Relaxed structures: P63mc AlN(10-10) on Pmn21 Cu2CdSiS4(110)

4 cells of AlN(10-10) on 1 of Cu2CdSiS4(110), with [1-210] along [001]; the film is strained by +0.3% and −0.1% in the plane and +0.0% along its normal. The learned potential PET-MAD placed the film on the substrate, for up to three pairs of terminations. DFT then relaxed up to 6 Å on each side of the interface, with the rest of the substrate held and the rest of the film rigid, and the same atoms of each slab alone.

The strained slab of P63mc AlN(10-10) alone (56 Al and 56 N atoms), relaxed in r2SCAN+rVV10:
112
Lattice="6.2235 0 0 0 9.9296 0 0 0 30.24" pbc="T T F"
N 0.409 0.045 6.666
N 3.521 0.045 6.666
N 0.409 5.01 6.666
N 3.521 5.01 6.666
Al 0.409 3.26 6.862
Al 3.521 3.26 6.862
Al 0.409 8.225 6.862
Al 3.521 8.225 6.862
Al 1.965 0.625 7.428
Al 5.077 0.625 7.428
Al 1.965 5.59 7.428
Al 5.077 5.59 7.428
N 1.965 2.523 7.5
N 5.077 2.523 7.5
N 1.965 7.488 7.499
N 5.076 7.488 7.499
N 1.965 0.069 9.305
N 5.077 0.069 9.305
Al 1.965 3.148 9.336
Al 5.077 3.148 9.336
N 1.965 5.033 9.305
N 5.077 5.033 9.305
Al 1.965 8.113 9.336
Al 5.077 8.113 9.336
Al 0.409 0.643 10.182
Al 3.521 0.643 10.182
N 0.409 2.547 10.191
N 3.521 2.547 10.191
Al 0.409 5.608 10.182
Al 3.521 5.608 10.182
N 0.409 7.511 10.191
N 3.521 7.511 10.191
N 0.409 0.07 11.989
N 3.521 0.07 11.989
Al 0.41 3.137 11.987
Al 3.521 3.137 11.987
N 0.409 5.035 11.989
N 3.521 5.035 11.989
Al 0.41 8.102 11.987
Al 3.521 8.102 11.987
Al 1.965 0.655 12.883
Al 5.076 0.655 12.883
N 1.965 2.552 12.88
N 5.077 2.552 12.88
Al 1.965 5.62 12.883
Al 5.076 5.62 12.883
N 1.965 7.517 12.88
N 5.077 7.517 12.88
N 1.965 0.07 14.675
N 5.077 0.07 14.675
Al 1.965 3.137 14.672
Al 5.077 3.137 14.672
N 1.965 5.035 14.675
N 5.077 5.035 14.675
Al 1.965 8.102 14.672
Al 5.077 8.102 14.672
Al 0.409 0.655 15.568
Al 3.52 0.655 15.568
N 0.41 2.552 15.565
N 3.521 2.552 15.565
Al 0.409 5.62 15.568
Al 3.52 5.62 15.568
N 0.41 7.517 15.565
N 3.521 7.517 15.565
N 0.409 0.07 17.36
N 3.521 0.07 17.36
Al 0.41 3.137 17.358
Al 3.521 3.137 17.358
N 0.409 5.035 17.36
N 3.521 5.035 17.36
Al 0.41 8.102 17.358
Al 3.521 8.102 17.358
Al 1.965 0.655 18.253
Al 5.076 0.655 18.253
N 1.965 2.552 18.251
N 5.077 2.552 18.251
Al 1.965 5.62 18.253
Al 5.076 5.62 18.253
N 1.965 7.517 18.251
N 5.077 7.517 18.251
N 1.965 0.061 20.048
N 5.076 0.061 20.048
Al 1.965 3.124 20.05
Al 5.077 3.124 20.05
N 1.965 5.026 20.048
N 5.076 5.026 20.048
Al 1.965 8.089 20.05
Al 5.077 8.089 20.05
Al 0.408 0.667 20.895
Al 3.52 0.667 20.895
N 0.409 2.551 20.929
N 3.521 2.551 20.929
Al 0.408 5.632 20.895
Al 3.52 5.632 20.895
N 0.409 7.516 20.929
N 3.521 7.516 20.929
N 0.408 0.042 22.741
N 3.52 0.042 22.741
N 0.408 5.007 22.741
N 3.52 5.007 22.741
Al 0.408 3.109 22.801
Al 3.519 3.109 22.801
Al 0.408 8.074 22.801
Al 3.519 8.074 22.801
Al 1.963 0.778 23.371
Al 5.075 0.778 23.371
Al 1.963 5.743 23.371
Al 5.075 5.743 23.371
N 1.963 2.528 23.565
N 5.075 2.528 23.565
N 1.963 7.493 23.565
N 5.075 7.493 23.565
